Relaxed structures from a DFT study of these cases:
- a single Ni adatom on bare TiN(111), ending in Ti
- a 2-atom Ni cluster on bare TiN(111), ending in Ti
- a 3-atom Ni cluster on bare TiN(111), ending in Ti
- a 4-atom Ni cluster on bare TiN(111), ending in Ti
- a 5-atom Ni cluster on bare TiN(111), ending in Ti
- a 6-atom Ni cluster on bare TiN(111), ending in Ti

They can include metastable forms and reference structures, such as a clean host or a free molecule. Learned potentials proposed many of the starting structures, and made any amorphous part.

A slab (N36Ni4O12Ti48, net moment 2.2 μB), relaxed in PBEsol with the first 48 atoms held:
100
Lattice="10.3475 0 0 -5.1737 8.9612 0 0 0 26.7" pbc="T T F"
O 1.725 0 2
O 6.898 0 2
O -0.862 1.494 2
O 4.311 1.494 2
O 1.725 2.987 2
O 6.898 2.987 2
O -0.862 4.481 2
O 4.311 4.481 2
O -3.449 5.974 2
O 1.725 5.974 2
O -0.862 7.468 2
O 4.311 7.468 2
Ti 3.449 0 2.95
Ti 8.623 0 2.95
Ti 0.862 1.494 2.95
Ti 6.036 1.494 2.95
Ti -1.725 2.987 2.95
Ti 3.449 2.987 2.95
Ti 0.862 4.481 2.95
Ti 6.036 4.481 2.95
Ti -1.725 5.974 2.95
Ti 3.449 5.974 2.95
Ti -4.312 7.468 2.95
Ti 0.862 7.468 2.95
N 0 0 4.17
N 5.174 0 4.17
N 2.587 1.494 4.17
N 7.761 1.494 4.17
N 0 2.987 4.17
N 5.174 2.987 4.17
N -2.587 4.481 4.17
N 2.587 4.481 4.17
N 0 5.974 4.17
N 5.174 5.974 4.17
N -2.587 7.468 4.17
N 2.587 7.468 4.17
Ti 1.725 0 5.389
Ti 6.898 0 5.389
Ti -0.862 1.494 5.389
Ti 4.311 1.494 5.389
Ti 1.725 2.987 5.389
Ti 6.898 2.987 5.389
Ti -0.862 4.481 5.389
Ti 4.311 4.481 5.389
Ti -3.449 5.974 5.389
Ti 1.725 5.974 5.389
Ti -0.862 7.468 5.389
Ti 4.311 7.468 5.389
N 3.443 0.003 6.608
N 0.849 1.493 6.613
N 6.035 1.493 6.599
N -1.725 2.993 6.608
N 3.444 2.983 6.609
N 0.862 4.48 6.614
N 6.041 4.483 6.609
N -1.718 5.985 6.613
N 3.455 5.962 6.613
N -4.312 7.468 6.614
N 0.868 7.464 6.608
N 3.448 8.954 6.609
Ti 2.56 1.493 7.839
Ti 7.762 1.493 7.823
Ti -0.008 3.001 7.841
Ti 5.173 2.988 7.823
Ti -2.574 4.503 7.839
Ti 2.579 4.466 7.841
Ti 0.015 5.974 7.841
Ti 5.189 5.974 7.841
Ti 2.599 7.444 7.839
Ti -2.595 7.481 7.841
Ti 5.165 8.947 7.841
Ti -0.001 8.959 7.823
N 4.295 1.493 9.027
N 9.481 1.493 9.049
N 6.906 3 9.027
N 4.313 4.477 9.049
N -0.861 7.471 9.049
N 1.732 8.947 9.027
N 1.708 0.004 9.075
N 1.709 2.981 9.075
N -0.858 4.497 9.075
N -3.437 5.986 9.075
N 1.737 5.962 9.075
N 4.314 7.451 9.074
Ti 0.837 1.493 10.148
Ti 0.862 4.479 10.136
Ti -1.713 5.995 10.149
Ti 3.461 5.952 10.148
Ti 6.035 7.467 10.136
Ti 3.496 0.009 10.171
Ti 8.589 0.036 10.171
Ti 6.036 1.493 10.199
Ti 3.497 2.976 10.171
Ti 8.589 2.95 10.171
Ti 6.021 4.433 10.171
Ti 0.847 7.513 10.171
Ni 5.22 0.079 11.909
Ni 7.665 1.492 11.91
Ni 5.219 2.905 11.91
Ni 6.033 1.492 13.477

A slab (N36Ni4O12Ti48, net moment 7.6 μB), relaxed in r2SCAN+rVV10 with the first 48 atoms held:
100
Lattice="10.3475 0 0 -5.1737 8.9612 0 0 0 26.7" pbc="T T F"
O 1.725 0 2
O 6.898 0 2
O -0.862 1.494 2
O 4.311 1.494 2
O 1.725 2.987 2
O 6.898 2.987 2
O -0.862 4.481 2
O 4.311 4.481 2
O -3.449 5.974 2
O 1.725 5.974 2
O -0.862 7.468 2
O 4.311 7.468 2
Ti 3.449 0 2.95
Ti 8.623 0 2.95
Ti 0.862 1.494 2.95
Ti 6.036 1.494 2.95
Ti -1.725 2.987 2.95
Ti 3.449 2.987 2.95
Ti 0.862 4.481 2.95
Ti 6.036 4.481 2.95
Ti -1.725 5.974 2.95
Ti 3.449 5.974 2.95
Ti -4.312 7.468 2.95
Ti 0.862 7.468 2.95
N 0 0 4.17
N 5.174 0 4.17
N 2.587 1.494 4.17
N 7.761 1.494 4.17
N 0 2.987 4.17
N 5.174 2.987 4.17
N -2.587 4.481 4.17
N 2.587 4.481 4.17
N 0 5.974 4.17
N 5.174 5.974 4.17
N -2.587 7.468 4.17
N 2.587 7.468 4.17
Ti 1.725 0 5.389
Ti 6.898 0 5.389
Ti -0.862 1.494 5.389
Ti 4.311 1.494 5.389
Ti 1.725 2.987 5.389
Ti 6.898 2.987 5.389
Ti -0.862 4.481 5.389
Ti 4.311 4.481 5.389
Ti -3.449 5.974 5.389
Ti 1.725 5.974 5.389
Ti -0.862 7.468 5.389
Ti 4.311 7.468 5.389
N 3.455 0.006 6.618
N 0.865 1.502 6.617
N 6.032 1.495 6.631
N 3.457 3.001 6.627
N 8.625 2.978 6.629
N 0.866 4.478 6.631
N 6.042 4.478 6.625
N -1.719 5.962 6.623
N 3.444 5.978 6.625
N -4.311 7.469 6.611
N 0.853 7.465 6.628
N 3.436 8.96 6.623
Ti 10.331 0.01 7.823
Ti 2.6 1.516 7.85
Ti 5.173 5.972 7.843
Ti -2.57 7.459 7.823
Ti 5.172 0 7.869
Ti 7.749 1.488 7.874
Ti 0.001 2.985 7.869
Ti 5.18 2.997 7.874
Ti -2.577 4.463 7.866
Ti 2.592 4.491 7.873
Ti 0.001 5.961 7.874
Ti 2.567 7.467 7.866
N 1.735 0.019 9.021
N 6.892 -0.001 9.097
N 4.314 1.509 9.086
N 9.469 1.49 9.076
N 1.736 2.997 9.086
N 6.902 2.981 9.101
N -0.86 4.474 9.097
N 4.315 4.486 9.094
N -3.437 5.958 9.051
N 1.717 5.974 9.101
N -0.858 7.452 9.076
N 4.292 7.471 9.051
Ti 0.877 1.463 10.219
Ti 6.028 1.492 10.217
Ti -1.718 2.982 10.218
Ti 0.865 4.473 10.216
Ti 6.022 4.525 10.232
Ti -1.75 6.007 10.226
Ti 3.494 5.985 10.231
Ti -4.306 7.477 10.164
Ti 0.855 7.471 10.218
Ti -1.759 8.958 10.219
Ti 3.491 8.955 10.226
Ti 3.435 2.963 10.25
Ni 2.392 1.156 11.98
Ni 5.306 6.205 11.955
Ni -2.805 7.601 11.996
Ni -4.951 8.839 11.997

A slab (N36Ni4O12Ti48, net moment 3.9 μB), relaxed in RPBE with the first 48 atoms held:
100
Lattice="10.3475 0 0 -5.1737 8.9612 0 0 0 26.7" pbc="T T F"
O 1.725 0 2
O 6.898 0 2
O -0.862 1.494 2
O 4.311 1.494 2
O 1.725 2.987 2
O 6.898 2.987 2
O -0.862 4.481 2
O 4.311 4.481 2
O -3.449 5.974 2
O 1.725 5.974 2
O -0.862 7.468 2
O 4.311 7.468 2
Ti 3.449 0 2.95
Ti 8.623 0 2.95
Ti 0.862 1.494 2.95
Ti 6.036 1.494 2.95
Ti -1.725 2.987 2.95
Ti 3.449 2.987 2.95
Ti 0.862 4.481 2.95
Ti 6.036 4.481 2.95
Ti -1.725 5.974 2.95
Ti 3.449 5.974 2.95
Ti -4.312 7.468 2.95
Ti 0.862 7.468 2.95
N 0 0 4.17
N 5.174 0 4.17
N 2.587 1.494 4.17
N 7.761 1.494 4.17
N 0 2.987 4.17
N 5.174 2.987 4.17
N -2.587 4.481 4.17
N 2.587 4.481 4.17
N 0 5.974 4.17
N 5.174 5.974 4.17
N -2.587 7.468 4.17
N 2.587 7.468 4.17
Ti 1.725 0 5.389
Ti 6.898 0 5.389
Ti -0.862 1.494 5.389
Ti 4.311 1.494 5.389
Ti 1.725 2.987 5.389
Ti 6.898 2.987 5.389
Ti -0.862 4.481 5.389
Ti 4.311 4.481 5.389
Ti -3.449 5.974 5.389
Ti 1.725 5.974 5.389
Ti -0.862 7.468 5.389
Ti 4.311 7.468 5.389
N -4.311 7.468 6.647
N 3.453 0.005 6.652
N 0.864 1.5 6.652
N 6.032 1.495 6.664
N 3.456 2.999 6.66
N 8.624 2.979 6.663
N 0.865 4.478 6.664
N 6.042 4.479 6.659
N -1.721 5.965 6.658
N 3.445 5.979 6.659
N 0.855 7.465 6.663
N 3.439 8.96 6.658
Ti 5.17 0.001 7.922
Ti 10.335 0.009 7.887
Ti 2.598 1.512 7.908
Ti 7.749 1.487 7.927
Ti 0.002 2.984 7.921
Ti 5.182 2.996 7.927
Ti 2.59 4.492 7.927
Ti 7.768 4.465 7.923
Ti 0 5.961 7.927
Ti 5.174 5.974 7.905
Ti -2.573 7.461 7.887
Ti 2.57 7.466 7.923
N 1.734 0.015 9.105
N -3.438 5.959 9.134
N 4.293 7.469 9.135
N 6.89 0 9.177
N 4.318 1.508 9.161
N 9.469 1.493 9.158
N 1.733 3 9.161
N 6.903 2.979 9.179
N -0.858 4.474 9.177
N 4.315 4.487 9.174
N 1.715 5.974 9.179
N -0.854 7.453 9.159
Ti 3.416 0.003 10.314
Ti 0.881 1.466 10.315
Ti 6.029 1.495 10.302
Ti -1.721 2.982 10.303
Ti 3.434 2.961 10.336
Ti 0.867 4.475 10.303
Ti 6.025 4.519 10.328
Ti -1.748 6.006 10.324
Ti 3.487 5.984 10.329
Ti -4.307 7.475 10.277
Ti 0.855 7.468 10.303
Ti 3.488 8.957 10.323
Ni 2.431 1.224 12.142
Ni 5.29 6.163 12.118
Ni -2.762 7.593 12.155
Ni -4.981 8.873 12.154

A slab (N36Ni4O12Ti48, net moment 8.2 μB), relaxed in r2SCAN+rVV10 with the first 48 atoms held:
100
Lattice="10.3475 0 0 -5.1737 8.9612 0 0 0 26.7" pbc="T T F"
O 1.725 0 2
O 6.898 0 2
O -0.862 1.494 2
O 4.311 1.494 2
O 1.725 2.987 2
O 6.898 2.987 2
O -0.862 4.481 2
O 4.311 4.481 2
O -3.449 5.974 2
O 1.725 5.974 2
O -0.862 7.468 2
O 4.311 7.468 2
Ti 3.449 0 2.95
Ti 8.623 0 2.95
Ti 0.862 1.494 2.95
Ti 6.036 1.494 2.95
Ti -1.725 2.987 2.95
Ti 3.449 2.987 2.95
Ti 0.862 4.481 2.95
Ti 6.036 4.481 2.95
Ti -1.725 5.974 2.95
Ti 3.449 5.974 2.95
Ti -4.312 7.468 2.95
Ti 0.862 7.468 2.95
N 0 0 4.17
N 5.174 0 4.17
N 2.587 1.494 4.17
N 7.761 1.494 4.17
N 0 2.987 4.17
N 5.174 2.987 4.17
N -2.587 4.481 4.17
N 2.587 4.481 4.17
N 0 5.974 4.17
N 5.174 5.974 4.17
N -2.587 7.468 4.17
N 2.587 7.468 4.17
Ti 1.725 0 5.389
Ti 6.898 0 5.389
Ti -0.862 1.494 5.389
Ti 4.311 1.494 5.389
Ti 1.725 2.987 5.389
Ti 6.898 2.987 5.389
Ti -0.862 4.481 5.389
Ti 4.311 4.481 5.389
Ti -3.449 5.974 5.389
Ti 1.725 5.974 5.389
Ti -0.862 7.468 5.389
Ti 4.311 7.468 5.389
N 3.443 0.003 6.622
N 0.851 1.494 6.627
N 6.036 1.494 6.612
N -1.724 2.994 6.622
N 3.443 2.985 6.622
N 0.862 4.481 6.628
N 6.041 4.485 6.622
N -1.719 5.985 6.627
N 3.455 5.964 6.627
N -4.312 7.468 6.628
N 0.867 7.464 6.622
N 3.45 8.955 6.622
Ti 7.766 1.494 7.841
Ti 5.171 2.992 7.841
Ti -0.002 8.957 7.841
Ti 2.564 1.494 7.862
Ti -0.006 2.996 7.868
Ti -2.575 4.501 7.862
Ti 2.582 4.471 7.868
Ti 0.011 5.975 7.868
Ti 5.184 5.973 7.868
Ti 2.598 7.448 7.862
Ti -2.591 7.478 7.868
Ti 5.167 8.952 7.868
N 1.714 0.003 9.091
N 4.295 1.494 9.05
N 9.481 1.494 9.079
N 1.714 2.984 9.092
N 6.907 3.001 9.05
N -0.86 4.491 9.092
N 4.314 4.477 9.079
N -3.441 5.982 9.091
N 1.733 5.967 9.092
N -0.86 7.472 9.079
N 4.314 7.457 9.092
N 1.733 8.947 9.05
Ti 3.497 0.011 10.227
Ti 8.59 0.036 10.227
Ti 0.856 1.494 10.216
Ti 6.036 1.494 10.215
Ti 3.497 2.976 10.227
Ti 8.59 2.951 10.227
Ti 6.022 4.434 10.227
Ti 0.862 4.481 10.205
Ti -1.722 5.979 10.216
Ti 3.452 5.969 10.217
Ti -4.311 7.468 10.205
Ti 0.848 7.515 10.227
Ni 5.253 0.137 11.973
Ni 7.602 1.493 11.973
Ni 5.252 2.85 11.973
Ni 6.036 1.494 13.623

A slab (N36Ni4O12Ti48, net moment 3.4 μB), relaxed in RPBE with the first 48 atoms held:
100
Lattice="10.3475 0 0 -5.1737 8.9612 0 0 0 26.7" pbc="T T F"
O 1.725 0 2
O 6.898 0 2
O -0.862 1.494 2
O 4.311 1.494 2
O 1.725 2.987 2
O 6.898 2.987 2
O -0.862 4.481 2
O 4.311 4.481 2
O -3.449 5.974 2
O 1.725 5.974 2
O -0.862 7.468 2
O 4.311 7.468 2
Ti 3.449 0 2.95
Ti 8.623 0 2.95
Ti 0.862 1.494 2.95
Ti 6.036 1.494 2.95
Ti -1.725 2.987 2.95
Ti 3.449 2.987 2.95
Ti 0.862 4.481 2.95
Ti 6.036 4.481 2.95
Ti -1.725 5.974 2.95
Ti 3.449 5.974 2.95
Ti -4.312 7.468 2.95
Ti 0.862 7.468 2.95
N 0 0 4.17
N 5.174 0 4.17
N 2.587 1.494 4.17
N 7.761 1.494 4.17
N 0 2.987 4.17
N 5.174 2.987 4.17
N -2.587 4.481 4.17
N 2.587 4.481 4.17
N 0 5.974 4.17
N 5.174 5.974 4.17
N -2.587 7.468 4.17
N 2.587 7.468 4.17
Ti 1.725 0 5.389
Ti 6.898 0 5.389
Ti -0.862 1.494 5.389
Ti 4.311 1.494 5.389
Ti 1.725 2.987 5.389
Ti 6.898 2.987 5.389
Ti -0.862 4.481 5.389
Ti 4.311 4.481 5.389
Ti -3.449 5.974 5.389
Ti 1.725 5.974 5.389
Ti -0.862 7.468 5.389
Ti 4.311 7.468 5.389
N 6.036 1.494 6.648
N 3.444 0.003 6.657
N 0.851 1.494 6.661
N -1.725 2.993 6.657
N 3.444 2.984 6.657
N 0.862 4.481 6.662
N 6.041 4.483 6.657
N -1.719 5.984 6.661
N 3.455 5.964 6.661
N -4.312 7.468 6.662
N 0.867 7.465 6.657
N 3.449 8.956 6.657
Ti 2.564 1.494 7.92
Ti 7.765 1.494 7.903
Ti -0.007 2.998 7.922
Ti 5.172 2.991 7.903
Ti -2.575 4.501 7.92
Ti 2.581 4.469 7.922
Ti 0.013 5.976 7.922
Ti 5.187 5.973 7.922
Ti 2.598 7.448 7.919
Ti -2.593 7.48 7.922
Ti -0.002 8.957 7.903
Ti 5.166 8.95 7.922
N 4.294 1.494 9.132
N 6.907 3.002 9.132
N 1.733 8.946 9.132
N 1.71 0.004 9.171
N 9.482 1.494 9.159
N 1.71 2.983 9.171
N -0.858 4.496 9.171
N 4.313 4.478 9.16
N -3.438 5.985 9.171
N 1.735 5.963 9.171
N -0.86 7.471 9.159
N 4.315 7.453 9.171
Ti 3.489 0.013 10.326
Ti 8.592 0.028 10.326
Ti 0.846 1.494 10.301
Ti 6.036 1.494 10.322
Ti 3.489 2.975 10.326
Ti 8.592 2.959 10.326
Ti 6.027 4.44 10.326
Ti 0.862 4.481 10.288
Ti -1.716 5.989 10.301
Ti 3.458 5.96 10.301
Ti -4.311 7.468 10.288
Ti 0.853 7.508 10.326
Ni 5.244 0.121 12.137
Ni 7.621 1.494 12.137
Ni 5.244 2.866 12.137
Ni 6.036 1.494 13.86

A slab (N36Ni5O12Ti48), relaxed in PBEsol with the first 48 atoms held:
101
Lattice="10.3475 0 0 -5.1737 8.9612 0 0 0 26.7" pbc="T T F"
O 1.725 0 2
O 6.898 0 2
O -0.862 1.494 2
O 4.311 1.494 2
O 1.725 2.987 2
O 6.898 2.987 2
O -0.862 4.481 2
O 4.311 4.481 2
O -3.449 5.974 2
O 1.725 5.974 2
O -0.862 7.468 2
O 4.311 7.468 2
Ti 3.449 0 2.95
Ti 8.623 0 2.95
Ti 0.862 1.494 2.95
Ti 6.036 1.494 2.95
Ti -1.725 2.987 2.95
Ti 3.449 2.987 2.95
Ti 0.862 4.481 2.95
Ti 6.036 4.481 2.95
Ti -1.725 5.974 2.95
Ti 3.449 5.974 2.95
Ti -4.312 7.468 2.95
Ti 0.862 7.468 2.95
N 0 0 4.17
N 5.174 0 4.17
N 2.587 1.494 4.17
N 7.761 1.494 4.17
N 0 2.987 4.17
N 5.174 2.987 4.17
N -2.587 4.481 4.17
N 2.587 4.481 4.17
N 0 5.974 4.17
N 5.174 5.974 4.17
N -2.587 7.468 4.17
N 2.587 7.468 4.17
Ti 1.725 0 5.389
Ti 6.898 0 5.389
Ti -0.862 1.494 5.389
Ti 4.311 1.494 5.389
Ti 1.725 2.987 5.389
Ti 6.898 2.987 5.389
Ti -0.862 4.481 5.389
Ti 4.311 4.481 5.389
Ti -3.449 5.974 5.389
Ti 1.725 5.974 5.389
Ti -0.862 7.468 5.389
Ti 4.311 7.468 5.389
N 3.455 0.001 6.615
N 0.86 1.499 6.615
N 6.041 1.482 6.608
N 3.448 2.986 6.599
N 8.614 2.986 6.613
N 0.849 4.479 6.608
N 6.039 4.489 6.602
N -1.732 5.981 6.615
N 3.455 5.981 6.602
N -4.301 7.485 6.616
N 0.865 7.46 6.613
N 3.459 8.959 6.615
Ti 2.584 1.489 7.831
Ti 7.763 1.472 7.841
Ti -0.026 2.985 7.846
Ti 5.186 2.981 7.803
Ti -2.587 4.486 7.835
Ti 2.576 4.488 7.803
Ti -0.02 5.965 7.841
Ti 5.189 6.002 7.832
Ti 2.592 7.47 7.835
Ti 0.011 8.937 7.846
Ti 0.01 0.017 7.862
Ti -2.577 7.485 7.862
N 4.321 1.484 9.025
N 1.712 2.991 9.025
N 6.907 2.976 9.033
N 4.323 4.501 8.99
N 1.71 5.976 9.033
N 1.73 0.009 9.095
N 9.483 1.495 9.092
N -0.882 4.481 9.076
N -3.44 5.992 9.064
N -0.86 7.466 9.092
N 4.322 7.485 9.064
N 1.735 8.944 9.076
Ti 8.604 2.987 10.146
Ti -1.73 5.98 10.15
Ti 0.872 7.451 10.146
Ti 3.457 8.959 10.15
Ti 3.439 0.074 10.206
Ti 0.931 1.522 10.206
Ti 6.021 1.533 10.155
Ti 3.465 3.014 10.161
Ti 0.904 4.487 10.155
Ti 6 4.478 10.159
Ti 3.465 5.942 10.159
Ti 6.015 7.431 10.208
Ni 5.116 2.981 11.905
Ni 2.608 4.432 11.905
Ni 2.773 1.824 11.984
Ni 4.864 5.439 11.996
Ni 3.656 3.35 13.56

A slab (N36Ni5O12Ti48), relaxed in PBEsol with the first 48 atoms held:
101
Lattice="10.3475 0 0 -5.1737 8.9612 0 0 0 26.7" pbc="T T F"
O 1.725 0 2
O 6.898 0 2
O -0.862 1.494 2
O 4.311 1.494 2
O 1.725 2.987 2
O 6.898 2.987 2
O -0.862 4.481 2
O 4.311 4.481 2
O -3.449 5.974 2
O 1.725 5.974 2
O -0.862 7.468 2
O 4.311 7.468 2
Ti 3.449 0 2.95
Ti 8.623 0 2.95
Ti 0.862 1.494 2.95
Ti 6.036 1.494 2.95
Ti -1.725 2.987 2.95
Ti 3.449 2.987 2.95
Ti 0.862 4.481 2.95
Ti 6.036 4.481 2.95
Ti -1.725 5.974 2.95
Ti 3.449 5.974 2.95
Ti -4.312 7.468 2.95
Ti 0.862 7.468 2.95
N 0 0 4.17
N 5.174 0 4.17
N 2.587 1.494 4.17
N 7.761 1.494 4.17
N 0 2.987 4.17
N 5.174 2.987 4.17
N -2.587 4.481 4.17
N 2.587 4.481 4.17
N 0 5.974 4.17
N 5.174 5.974 4.17
N -2.587 7.468 4.17
N 2.587 7.468 4.17
Ti 1.725 0 5.389
Ti 6.898 0 5.389
Ti -0.862 1.494 5.389
Ti 4.311 1.494 5.389
Ti 1.725 2.987 5.389
Ti 6.898 2.987 5.389
Ti -0.862 4.481 5.389
Ti 4.311 4.481 5.389
Ti -3.449 5.974 5.389
Ti 1.725 5.974 5.389
Ti -0.862 7.468 5.389
Ti 4.311 7.468 5.389
N 3.453 0.018 6.612
N 0.865 1.5 6.615
N 6.04 1.493 6.611
N -1.718 2.976 6.609
N 3.442 2.996 6.613
N 0.853 4.484 6.617
N 6.04 4.476 6.596
N -1.718 5.979 6.608
N 3.44 5.973 6.611
N -4.302 7.471 6.601
N 0.858 7.47 6.614
N 3.451 8.953 6.61
Ti 0.017 0.005 7.829
Ti 5.181 0.006 7.845
Ti 7.764 1.47 7.839
Ti 5.169 2.982 7.822
Ti -2.572 4.474 7.816
Ti -0.006 5.986 7.85
Ti 5.173 5.969 7.799
Ti -2.564 7.483 7.828
Ti 2.569 7.456 7.84
Ti 2.574 1.517 7.854
Ti 0.004 2.977 7.853
Ti 2.562 4.489 7.856
N 6.908 2.977 9.025
N 4.291 4.489 9.03
N -3.424 5.976 9
N 4.314 7.462 9.013
N 1.742 0.015 9.06
N -0.855 1.49 9.066
N 4.31 1.501 9.065
N 1.709 2.99 9.1
N -0.862 4.479 9.062
N 1.719 5.974 9.093
N -0.856 7.482 9.079
N 1.714 8.958 9.076
Ti 3.459 0.014 10.149
Ti 6.045 4.497 10.141
Ti 6.029 7.449 10.132
Ti 0.867 7.48 10.137
Ti 3.485 8.945 10.149
Ti 0.837 1.447 10.193
Ti 6.019 1.559 10.189
Ti 3.498 3.013 10.184
Ti 8.59 3.023 10.189
Ti 0.851 4.48 10.156
Ti -1.756 5.939 10.178
Ti 3.518 5.995 10.209
Ni 5.25 3.238 11.925
Ni 7.574 4.501 11.918
Ni 4.918 8.384 11.913
Ni 5.305 5.918 11.972
Ni 6.048 4.547 13.602

A slab (N36Ni5O12Ti48), relaxed in PBEsol with the first 48 atoms held:
101
Lattice="10.3475 0 0 -5.1737 8.9612 0 0 0 26.7" pbc="T T F"
O 1.725 0 2
O 6.898 0 2
O -0.862 1.494 2
O 4.311 1.494 2
O 1.725 2.987 2
O 6.898 2.987 2
O -0.862 4.481 2
O 4.311 4.481 2
O -3.449 5.974 2
O 1.725 5.974 2
O -0.862 7.468 2
O 4.311 7.468 2
Ti 3.449 0 2.95
Ti 8.623 0 2.95
Ti 0.862 1.494 2.95
Ti 6.036 1.494 2.95
Ti -1.725 2.987 2.95
Ti 3.449 2.987 2.95
Ti 0.862 4.481 2.95
Ti 6.036 4.481 2.95
Ti -1.725 5.974 2.95
Ti 3.449 5.974 2.95
Ti -4.312 7.468 2.95
Ti 0.862 7.468 2.95
N 0 0 4.17
N 5.174 0 4.17
N 2.587 1.494 4.17
N 7.761 1.494 4.17
N 0 2.987 4.17
N 5.174 2.987 4.17
N -2.587 4.481 4.17
N 2.587 4.481 4.17
N 0 5.974 4.17
N 5.174 5.974 4.17
N -2.587 7.468 4.17
N 2.587 7.468 4.17
Ti 1.725 0 5.389
Ti 6.898 0 5.389
Ti -0.862 1.494 5.389
Ti 4.311 1.494 5.389
Ti 1.725 2.987 5.389
Ti 6.898 2.987 5.389
Ti -0.862 4.481 5.389
Ti 4.311 4.481 5.389
Ti -3.449 5.974 5.389
Ti 1.725 5.974 5.389
Ti -0.862 7.468 5.389
Ti 4.311 7.468 5.389
N 8.629 0.005 6.618
N 0.856 1.494 6.608
N 6.039 1.481 6.613
N 3.45 2.985 6.597
N 8.608 2.983 6.615
N 0.848 4.482 6.602
N 6.039 4.486 6.608
N -1.731 5.971 6.618
N 3.455 5.987 6.602
N -4.301 7.479 6.615
N 0.865 7.463 6.615
N -1.715 8.953 6.613
Ti 2.585 1.477 7.812
Ti -0.026 2.985 7.833
Ti 5.19 2.981 7.812
Ti 2.575 4.503 7.785
Ti -0.012 5.973 7.841
Ti 5.189 5.996 7.832
Ti 2.594 7.478 7.841
Ti 0.013 0.009 7.851
Ti 7.752 1.483 7.857
Ti 7.747 4.474 7.851
Ti -2.573 7.47 7.857
Ti 0.011 8.943 7.851
N 4.323 1.475 9.028
N 1.707 2.989 8.987
N 4.319 4.497 8.987
N 1.714 5.993 9.038
N 9.474 1.491 9.072
N 6.904 2.972 9.077
N -0.876 4.483 9.064
N -3.441 5.983 9.072
N -0.861 7.461 9.092
N 4.317 7.481 9.064
N -3.439 8.949 9.077
N 1.73 8.957 9.093
Ti 3.445 2.994 10.102
Ti 0.866 7.46 10.142
Ti 3.428 0.05 10.185
Ti 0.894 1.537 10.178
Ti 6.003 1.538 10.185
Ti -1.676 2.987 10.193
Ti 0.892 4.453 10.158
Ti 5.983 4.476 10.178
Ti 3.458 5.934 10.158
Ti -1.728 5.966 10.16
Ti 6.012 7.425 10.193
Ti 3.458 8.96 10.16
Ni 2.641 1.826 11.947
Ni 4.861 3.103 11.947
Ni 0.494 3.048 11.954
Ni 2.679 4.325 11.97
Ni 4.877 5.574 11.954

A slab (N36Ni5O12Ti48, net moment 0.1 μB), relaxed in PBEsol with the first 48 atoms held:
101
Lattice="10.3475 0 0 -5.1737 8.9612 0 0 0 26.7" pbc="T T F"
O 1.725 0 2
O 6.898 0 2
O -0.862 1.494 2
O 4.311 1.494 2
O 1.725 2.987 2
O 6.898 2.987 2
O -0.862 4.481 2
O 4.311 4.481 2
O -3.449 5.974 2
O 1.725 5.974 2
O -0.862 7.468 2
O 4.311 7.468 2
Ti 3.449 0 2.95
Ti 8.623 0 2.95
Ti 0.862 1.494 2.95
Ti 6.036 1.494 2.95
Ti -1.725 2.987 2.95
Ti 3.449 2.987 2.95
Ti 0.862 4.481 2.95
Ti 6.036 4.481 2.95
Ti -1.725 5.974 2.95
Ti 3.449 5.974 2.95
Ti -4.312 7.468 2.95
Ti 0.862 7.468 2.95
N 0 0 4.17
N 5.174 0 4.17
N 2.587 1.494 4.17
N 7.761 1.494 4.17
N 0 2.987 4.17
N 5.174 2.987 4.17
N -2.587 4.481 4.17
N 2.587 4.481 4.17
N 0 5.974 4.17
N 5.174 5.974 4.17
N -2.587 7.468 4.17
N 2.587 7.468 4.17
Ti 1.725 0 5.389
Ti 6.898 0 5.389
Ti -0.862 1.494 5.389
Ti 4.311 1.494 5.389
Ti 1.725 2.987 5.389
Ti 6.898 2.987 5.389
Ti -0.862 4.481 5.389
Ti 4.311 4.481 5.389
Ti -3.449 5.974 5.389
Ti 1.725 5.974 5.389
Ti -0.862 7.468 5.389
Ti 4.311 7.468 5.389
N 0.859 1.498 6.615
N 6.039 1.48 6.607
N 3.447 2.983 6.598
N 8.612 2.983 6.613
N 0.849 4.476 6.607
N 6.039 4.487 6.601
N -1.734 5.98 6.615
N 3.453 5.98 6.601
N -4.302 7.484 6.616
N 0.864 7.457 6.613
N -1.719 8.96 6.615
N 3.459 8.956 6.615
Ti 2.584 1.488 7.83
Ti 7.761 1.469 7.839
Ti -0.025 2.982 7.844
Ti 5.185 2.981 7.802
Ti -2.589 4.486 7.834
Ti 2.576 4.487 7.802
Ti -0.021 5.963 7.839
Ti 5.189 6 7.832
Ti 2.592 7.469 7.834
Ti 0.008 8.936 7.844
Ti 0.009 0.017 7.861
Ti -2.577 7.484 7.861
N 4.319 1.482 9.024
N 1.711 2.988 9.023
N 6.907 2.972 9.032
N 4.322 4.499 8.988
N 1.708 5.974 9.032
N 1.729 0.008 9.094
N 9.48 1.493 9.091
N -0.885 4.478 9.075
N -3.441 5.99 9.064
N -0.861 7.463 9.092
N 4.32 7.483 9.064
N 1.734 8.94 9.075
Ti 8.6 2.983 10.141
Ti -1.735 5.976 10.148
Ti 0.87 7.446 10.141
Ti 3.455 8.953 10.148
Ti 3.436 0.072 10.207
Ti 0.931 1.519 10.207
Ti 6.015 1.532 10.15
Ti 3.463 3.011 10.16
Ti 0.906 4.482 10.15
Ti 5.993 4.473 10.161
Ti 3.464 5.933 10.161
Ti 6.011 7.425 10.204
Ni 5.116 2.97 11.905
Ni 2.6 4.425 11.905
Ni 2.776 1.825 11.983
Ni 4.857 5.426 11.998
Ni 3.657 3.35 13.565
